Relaxed surfaces of NiSO4 (Cmcm)

Miller indices refer to the conventional cell with roughly a = 5.2 Å, b = 7.8 Å, c = 6.4 Å. A slab's termination, or an adsorbate's site, needn't be the most stable one. Unless it was free, the lattice is the bulk crystal's, which may come from another functional.

A (112) slab (20 Ni, 80 O and 20 S atoms), relaxed in r2SCAN+U:
120
Lattice="9.4118 0 0 3.7319 10.7071 0 0 0 27.4289" pbc="T T F"
O 4.594 1.183 6.892
O 9.298 1.184 6.893
O 1.806 0.229 8.064
O 6.512 0.228 8.065
S 0.391 0.667 8.125
S 5.097 0.666 8.124
O 5.023 7.861 8.139
O 9.73 7.86 8.139
O 4.161 5.593 8.193
O 8.866 5.593 8.193
Ni 6.409 9.252 8.653
Ni 11.116 9.251 8.653
O 8.089 10.25 8.738
O 12.795 10.25 8.738
Ni 4.693 3.804 8.821
Ni 9.398 3.804 8.821
S 4.298 6.873 8.951
S 9.005 6.873 8.951
O 5.048 1.852 9.151
O 9.755 1.852 9.152
O 2.923 7.406 9.258
O 7.629 7.406 9.258
O 1.794 4.289 9.464
O 6.5 4.289 9.464
O 4.978 6.568 10.217
O 9.684 6.567 10.217
O 3.78 3.631 10.6
O 8.486 3.631 10.601
O 6.036 9.202 10.66
O 10.742 9.202 10.66
O 3.048 0.775 10.834
O 7.754 0.775 10.834
S 2.337 4.016 10.804
S 7.043 4.016 10.804
Ni 6.609 7.247 11.108
Ni 11.315 7.247 11.108
Ni 4.714 1.833 11.17
Ni 9.42 1.833 11.17
O 1.66 2.954 11.519
O 6.365 2.954 11.519
O 2.329 5.255 11.64
O 7.035 5.255 11.64
S 6.12 10.411 11.558
S 10.826 10.411 11.558
O 0.974 0.123 11.864
O 5.68 0.124 11.864
O 3.538 7.893 12.071
O 8.244 7.893 12.071
O 6.776 10.022 12.796
O 11.481 10.023 12.796
O 5.597 7.09 13.021
O 10.303 7.09 13.021
O 4.189 1.975 13.218
O 8.894 1.975 13.218
S 4.185 7.517 13.318
S 8.891 7.517 13.318
O 4.922 4.262 13.385
O 9.628 4.262 13.385
Ni 0 0 13.714
Ni 4.706 0 13.714
Ni 1.866 5.354 13.714
Ni 6.572 5.354 13.714
O 3.516 6.445 14.044
O 8.222 6.445 14.044
S 4.253 3.19 14.111
S 8.959 3.19 14.111
O 4.249 8.732 14.211
O 8.955 8.732 14.211
O 2.84 3.617 14.407
O 7.546 3.617 14.407
O 1.662 0.684 14.632
O 6.368 0.685 14.633
O 4.9 2.814 15.358
O 9.606 2.814 15.358
O 7.464 10.584 15.565
O 12.17 10.584 15.565
O 6.109 5.452 15.789
O 10.814 5.452 15.789
S 2.318 0.296 15.871
S 7.024 0.296 15.871
O 6.778 7.753 15.91
O 11.484 7.753 15.91
Ni 1.829 3.46 16.321
Ni 6.534 3.46 16.321
Ni 3.724 8.874 16.259
Ni 8.43 8.874 16.259
S 6.101 6.691 16.625
S 10.807 6.691 16.625
O 5.39 9.932 16.595
O 10.096 9.932 16.595
O 2.402 1.505 16.768
O 7.108 1.505 16.769
O 4.658 7.076 16.828
O 9.364 7.076 16.829
O 3.459 4.14 17.212
O 8.165 4.139 17.212
O 6.644 6.418 17.965
O 11.35 6.418 17.965
O 5.515 3.301 18.171
O 10.221 3.301 18.171
O 3.389 8.855 18.277
O 8.095 8.856 18.278
S 4.139 3.834 18.478
S 8.845 3.834 18.478
Ni 3.745 6.903 18.608
Ni 8.451 6.903 18.608
O 0.349 0.457 18.69
O 5.055 0.457 18.691
Ni 2.028 1.456 18.776
Ni 6.734 1.455 18.776
O 4.277 5.114 19.236
O 8.983 5.114 19.236
O 3.414 2.847 19.29
O 8.12 2.846 19.29
S 8.046 10.041 19.304
S 12.752 10.041 19.304
O 6.632 10.479 19.364
O 11.338 10.478 19.365
O 3.845 9.523 20.536
O 8.55 9.524 20.537

A (011) slab (12 Ni, 48 O and 12 S atoms), relaxed in r2SCAN+U:
72
Lattice="5.17 0 0 0 10.0916 0 0 0 28.4185" pbc="T T F"
O 2.585 1.686 6.881
O 1.378 8.884 7.058
O 3.792 8.884 7.058
O 2.585 6.794 7.155
S 2.585 8.234 7.594
Ni 0 9.938 8.036
Ni 2.585 5.196 8.211
S 2.585 1.891 8.293
O 2.585 3.314 8.712
O 1.355 1.254 8.936
O 3.816 1.254 8.936
O 2.585 8.321 9.066
O 0 3.777 9.5
O 1.208 5.855 9.51
O 3.962 5.855 9.51
O 0 8.716 9.607
S 0 5.126 10.041
Ni 0 1.972 10.389
Ni 2.585 7.087 10.576
S 0 8.939 11.04
O 0 0.25 11.424
O 0 5.23 11.485
O 1.21 8.261 11.633
O 3.96 8.261 11.633
O 1.366 2.742 11.869
O 3.804 2.742 11.869
O 2.585 0.669 12.008
O 2.585 5.716 12.034
S 2.585 2.058 12.436
Ni 0 3.9 12.986
Ni 2.585 9.019 13.014
S 2.585 5.849 13.484
O 2.585 2.241 13.884
O 1.369 5.145 14.029
O 3.801 5.145 14.029
O 2.585 7.225 13.957
O 1.216 9.806 14.39
O 3.954 9.806 14.39
O 0 2.62 14.535
O 0 7.727 14.463
S 0 9.102 14.936
Ni 2.585 0.96 15.433
Ni 0 5.932 15.406
S 0 2.802 15.983
O 0 4.191 16.411
O 0 9.235 16.386
O 1.219 2.118 16.55
O 3.951 2.118 16.55
O 1.375 6.691 16.787
O 3.795 6.691 16.787
O 2.585 9.721 16.933
O 2.585 4.61 16.995
S 2.585 6.013 17.379
Ni 0 7.865 17.844
Ni 2.585 2.888 18.029
S 2.585 9.825 18.378
O 2.585 6.236 18.813
O 2.585 1.083 18.919
O 1.377 9.097 18.909
O 3.793 9.097 18.909
O 0 6.63 19.353
O 1.23 3.606 19.48
O 3.94 3.606 19.48
O 0 1.546 19.702
S 0 2.968 20.122
Ni 0 9.756 20.207
Ni 2.585 5.014 20.383
S 0 6.717 20.825
O 0 8.157 21.264
O 1.207 6.067 21.362
O 3.963 6.067 21.362
O 0 3.172 21.534

A (111) slab (12 Ni, 48 O and 12 S atoms), relaxed in r2SCAN+U:
72
Lattice="8.168 0 0 3.2724 8.8246 0 0 0 24.6815" pbc="T T F"
O 4.226 2.943 6.923
O 5.836 7.147 7.084
Ni 5.948 2.638 7.896
O 7.075 4.231 7.908
O 2.617 4.41 7.935
O 5.311 0.563 7.988
O 4.34 8.802 8.039
S 3.514 3.291 8.164
S 5.255 7.648 8.282
O 2.807 2.103 8.73
O 8.582 5.871 8.791
Ni 2.392 6.129 8.89
O 4.383 6.531 8.928
Ni 0.867 1.67 9.003
S 7.862 4.636 9.093
S 6.127 0.366 9.179
O 7.066 1.573 9.153
O 4.614 3.615 9.157
O 6.254 8.01 9.319
O 10.216 8.011 9.263
O 8.794 3.584 9.516
O 6.931 4.885 10.268
O 5.301 0.501 10.419
Ni 4.895 5.251 10.427
Ni 3.244 0.716 10.523
O 2.812 5.401 10.759
O 1.211 0.949 10.869
O 3.517 2.453 11.515
O 5.167 6.864 11.616
O 7.679 2.41 11.727
O 9.298 6.861 11.655
S 10.22 5.787 12.003
S 8.601 1.352 12.1
O 5.247 4.008 12.135
O 6.905 8.402 12.246
Ni 7.345 4.299 12.264
O 9.424 4.582 12.425
Ni 8.984 8.685 12.407
O 7.81 0.152 12.536
S 4.456 2.808 12.571
S 6.109 7.197 12.668
O 5.378 1.75 12.944
O 7.031 6.122 13.016
O 2.994 6.119 13.055
O 1.371 1.707 13.156
O 3.678 3.21 13.802
O 5.35 7.583 13.912
Ni 1.645 3.443 14.148
Ni 3.267 7.733 14.244
O 7.756 3.659 14.252
O 9.398 8.099 14.403
O 4.263 0.575 15.155
O 1.908 4.973 15.352
O 6.113 4.972 15.408
O 0.275 0.544 15.514
O 5.991 2.586 15.518
S 6.93 3.793 15.492
S 8.467 8.348 15.578
Ni 4.022 2.489 15.668
O 3.778 6.452 15.743
Ni 5.77 6.855 15.781
O 2.081 2.056 15.941
O 7.747 7.112 15.88
S 2.906 5.336 16.39
S 1.375 0.869 16.507
O 3.821 4.182 16.632
O 7.746 3.597 16.683
O 5.544 8.574 16.736
Ni 7.109 1.521 16.774
O 9.254 8.753 16.763
O 2.326 5.837 17.587
O 0.663 1.216 17.748

A (221) slab (24 Ni, 96 O and 24 S atoms), relaxed in r2SCAN+U:
144
Lattice="9.4118 0 0 -2.84 13.3645 0 0 0 28.9028" pbc="T T F"
O 8.73 1.755 7.015
O 3.957 1.895 7.056
S -0.394 2.258 8.308
O 0.313 3.567 8.298
S 4.288 2.354 8.356
O 5.07 3.623 8.359
O 6.048 9.632 8.918
O 1.16 9.457 9
O 7.679 2.511 9.066
O 2.983 2.67 9.146
O 0.366 1.283 9.153
O 5.009 1.327 9.173
O -1.164 7.206 9.204
Ni 6.358 7.678 9.319
Ni 6.613 4.178 9.42
Ni 1.781 4.322 9.351
O 4.226 7.547 9.352
O 0.891 6.093 9.736
O 3.422 5.279 9.983
O 5.745 5.909 10.032
S -0.5 6.275 10.142
O 8.24 4.976 10.214
S 4.305 6.382 10.231
S 1.428 9.846 10.338
S 6.143 10.02 10.329
Ni 1.851 1.533 10.365
Ni 6.543 1.477 10.366
O 2.158 11.146 10.429
O 6.912 11.246 10.473
O 6.798 8.838 11.018
O 4.786 10.147 10.958
O 1.275 3.326 11.106
O 5.985 3.265 11.142
O 2.139 8.814 11.132
O 0.069 10.067 11.078
O 3.505 1.35 11.492
O 8.232 1.368 11.468
O -0.545 6.87 11.55
Ni -0.943 11.727 11.588
Ni 3.632 11.726 11.564
O 4.196 6.84 11.664
O 0.902 0.203 11.801
O 5.607 0.219 11.808
S 4.192 0.382 12.326
S 8.893 0.372 12.295
Ni -0.948 8.78 12.272
Ni 3.694 8.79 12.325
O 0.733 12.427 12.343
O 5.379 12.443 12.285
S 1.414 3.814 12.518
S 6.12 3.778 12.548
O 2.101 5.094 12.492
O 6.79 5.064 12.532
O 0.02 4.006 13.052
O 4.717 3.974 13.058
O 3.172 10.645 13.22
O -1.533 10.658 13.194
O 2.077 2.783 13.303
O 6.79 2.754 13.334
Ni -0.969 5.816 13.354
Ni 3.726 5.798 13.418
O 0.667 8.81 13.489
O 5.371 8.812 13.456
O 4.272 0.883 13.738
O 8.969 0.866 13.717
O 7.439 7.619 13.733
O 2.74 7.612 13.781
O 0.663 6.506 14.3
O 5.376 6.511 14.305
S 1.335 7.801 14.287
S 6.044 7.806 14.263
Ni 8.451 2.794 14.447
Ni 3.72 2.793 14.456
S 3.287 11.146 14.64
S -1.416 11.151 14.616
O -0.744 12.445 14.603
O 3.954 12.44 14.599
O 6.591 11.34 15.122
O 3.201 4.722 15.186
O 7.899 4.704 15.165
O 1.892 11.332 15.17
O -0.749 10.142 15.415
O 3.96 10.14 15.447
Ni 0.888 13.135 15.549
Ni 5.605 13.154 15.485
O 0.681 2.804 15.599
O 5.38 2.833 15.569
O 1.452 8.294 15.709
O 6.159 8.307 15.684
O 7.454 1.613 15.845
O 2.739 1.581 15.851
O 0.658 0.493 16.411
O 5.38 0.523 16.371
S 1.345 1.773 16.385
S 6.051 1.809 16.355
S 3.278 5.215 16.608
S 7.979 5.205 16.577
O -0.814 6.525 16.56
O 3.951 6.508 16.618
Ni 0.867 10.171 16.631
Ni 5.636 10.162 16.578
O 1.857 5.384 17.102
O 6.564 5.368 17.095
O 5.135 12.112 17.239
Ni 0.862 7.225 17.315
Ni 5.698 7.226 17.339
O -0.747 4.237 17.411
O 3.939 4.218 17.434
O 0.464 12.082 17.354
O 1.484 2.261 17.797
O 6.186 2.323 17.761
O -0.15 8.885 17.825
O 7.192 10.137 17.771
O 4.545 8.805 17.945
O 2.532 10.113 17.886
O 2.419 7.705 18.43
Ni 0.908 4.054 18.538
Ni 5.628 4.111 18.537
O 7.173 7.806 18.474
S 3.188 8.932 18.574
S -1.509 9.106 18.565
O 3.932 0.611 18.689
S 5.026 12.569 18.672
S 0.419 12.677 18.761
O 8.749 0.308 18.921
O 3.586 13.043 18.871
O -0.972 12.859 19.167
Ni 5.558 1.41 19.483
Ni 0.978 1.265 19.552
Ni 2.973 11.273 19.584
O 5.105 11.405 19.552
O 2.394 4.305 19.749
O 7.162 4.261 19.729
O 1.083 11.746 19.699
O -0.224 2.918 19.757
O 4.492 3.076 19.837
O -1.241 9.495 19.903
O 3.282 9.32 19.985
O 7.101 1.965 20.544
S 7.883 3.234 20.547
O 2.447 2.02 20.605
S 3.153 3.33 20.594
O 8.214 3.693 21.847
O 3.441 3.832 21.888
